Relaxed structures: Pmmn Ag3Sn(001) on P63/mmc Hf(10-11)

2 cells of Ag3Sn(001) on 3 of Hf(10-11), with [1-10] along [1-10-1]; the film is strained by +0.2% and −4.9% in the plane and +3.2% along its normal. The learned potential PET-MAD placed the film on the substrate, for up to three pairs of terminations. DFT then relaxed up to 6 Å on each side of the interface, with the rest of the substrate held and the rest of the film rigid, and the same atoms of each slab alone.

The interface (36 Ag, 30 Hf and 12 Sn atoms), relaxed in r2SCAN+rVV10:
78
Lattice="-4.7741 -5.7287 0 4.7741 -5.7287 0 0 0 40.32" pbc="T T F"
Hf 0.001 -10.298 7.043
Hf -1.591 -4.57 7.043
Hf 1.592 -4.57 7.043
Hf -3.187 -7.151 7.41
Hf -0.004 -7.151 7.41
Hf 3.179 -7.151 7.41
Hf -1.589 -9.029 9.294
Hf 1.594 -9.029 9.294
Hf 0.003 -3.3 9.294
Hf -1.594 -5.935 9.768
Hf 1.588 -5.935 9.768
Hf -0.003 -0.206 9.768
Hf 0 -7.722 11.781
Hf -1.591 -1.994 11.781
Hf 1.591 -1.994 11.781
Hf -3.183 -4.637 12.184
Hf 0 -4.637 12.184
Hf 3.183 -4.637 12.184
Hf -1.643 -6.37 14.182
Hf 0.052 -0.642 14.182
Hf 1.591 -6.46 14.261
Hf 1.591 -3.354 14.515
Hf 0.028 -9.025 14.645
Hf -1.619 -3.297 14.645
Hf 0.031 -5.116 16.526
Hf 3.152 -5.116 16.526
Hf -1.682 -7.761 16.794
Hf 0.091 -2.032 16.794
Hf -3.183 -5.128 17.076
Hf 1.591 -7.728 17.181
Ag -0.536 -9.265 18.986
Ag -1.055 -3.536 18.986
Ag 1.591 -4.713 19.055
Sn -0.712 -6.344 19.169
Sn 3.895 -6.344 19.169
Ag 1.591 -2.004 19.545
Ag -3.183 -4.949 20.136
Ag 1.591 -7.774 20.183
Ag -0.881 -7.837 21.641
Ag -0.71 -2.109 21.641
Ag -0.734 -4.971 21.682
Ag 3.917 -4.971 21.682
Sn 1.591 -3.536 22.52
Ag -3.183 -6.41 22.617
Sn 1.591 -9.259 22.675
Ag 1.591 -6.393 22.654
Ag -0.796 -9.278 24.442
Sn -0.796 -6.414 24.352
Sn 3.978 -6.414 24.352
Ag -0.796 -3.55 24.442
Ag 1.592 -7.84 25.332
Ag -3.184 -4.987 25.329
Ag 1.59 -4.987 25.329
Ag 1.592 -2.112 25.332
Ag -0.796 -7.852 27.017
Ag -0.796 -4.975 27.017
Ag 3.978 -4.975 27.017
Ag -0.796 -2.123 27.017
Ag -3.184 -6.415 27.906
Ag 1.59 -6.415 27.906
Sn 1.592 -9.279 27.997
Sn 1.592 -3.55 27.997
Sn -0.796 -6.413 29.653
Sn 3.978 -6.413 29.653
Ag -0.798 -9.279 29.779
Ag -0.798 -3.55 29.779
Ag 1.593 -7.861 30.63
Ag -3.183 -4.967 30.631
Ag 1.591 -4.967 30.631
Ag 1.593 -2.132 30.63
Ag -0.791 -7.86 32.366
Ag -0.792 -4.968 32.367
Ag 3.982 -4.968 32.367
Ag -0.791 -2.131 32.366
Ag -3.18 -6.416 33.108
Ag 1.594 -6.416 33.108
Sn 1.595 -9.278 33.317
Sn 1.595 -3.55 33.317

The strained slab of Pmmn Ag3Sn(001) alone (36 Ag and 12 Sn atoms), relaxed in r2SCAN+rVV10:
48
Lattice="-4.7741 -5.7287 0 4.7741 -5.7287 0 0 0 28" pbc="T T F"
Sn -0.796 -6.416 6.838
Sn 3.978 -6.416 6.838
Ag -0.796 -9.28 7.049
Ag -0.796 -3.551 7.049
Ag 1.591 -7.836 7.802
Ag -3.183 -4.995 7.802
Ag 1.591 -4.995 7.802
Ag 1.591 -2.108 7.802
Ag -0.796 -7.829 9.512
Ag -0.796 -5.003 9.512
Ag 3.978 -5.003 9.512
Ag -0.796 -2.101 9.512
Sn 1.59 -9.281 10.423
Ag -3.183 -6.417 10.409
Ag 1.591 -6.416 10.409
Sn 1.591 -3.552 10.423
Sn -0.797 -6.419 12.177
Sn 3.977 -6.419 12.177
Ag -0.798 -9.283 12.267
Ag -0.798 -3.554 12.267
Ag 1.59 -7.845 13.157
Ag -3.186 -4.992 13.154
Ag 1.588 -4.992 13.154
Ag 1.59 -2.116 13.157
Ag -0.798 -7.857 14.842
Ag -0.797 -4.98 14.843
Ag 3.977 -4.98 14.843
Ag -0.798 -2.128 14.842
Ag -3.185 -6.419 15.731
Ag 1.589 -6.419 15.731
Sn 1.59 -9.284 15.822
Sn 1.59 -3.555 15.822
Sn -0.797 -6.417 17.478
Sn 3.977 -6.417 17.478
Ag -0.799 -9.284 17.604
Ag -0.799 -3.555 17.604
Ag 1.592 -7.865 18.455
Ag -3.184 -4.971 18.456
Ag 1.59 -4.971 18.456
Ag 1.591 -2.137 18.455
Ag -0.793 -7.865 20.191
Ag -0.794 -4.973 20.192
Ag 3.98 -4.973 20.192
Ag -0.793 -2.136 20.191
Ag -3.181 -6.42 20.933
Ag 1.593 -6.42 20.933
Sn 1.593 -9.283 21.142
Sn 1.593 -3.554 21.142
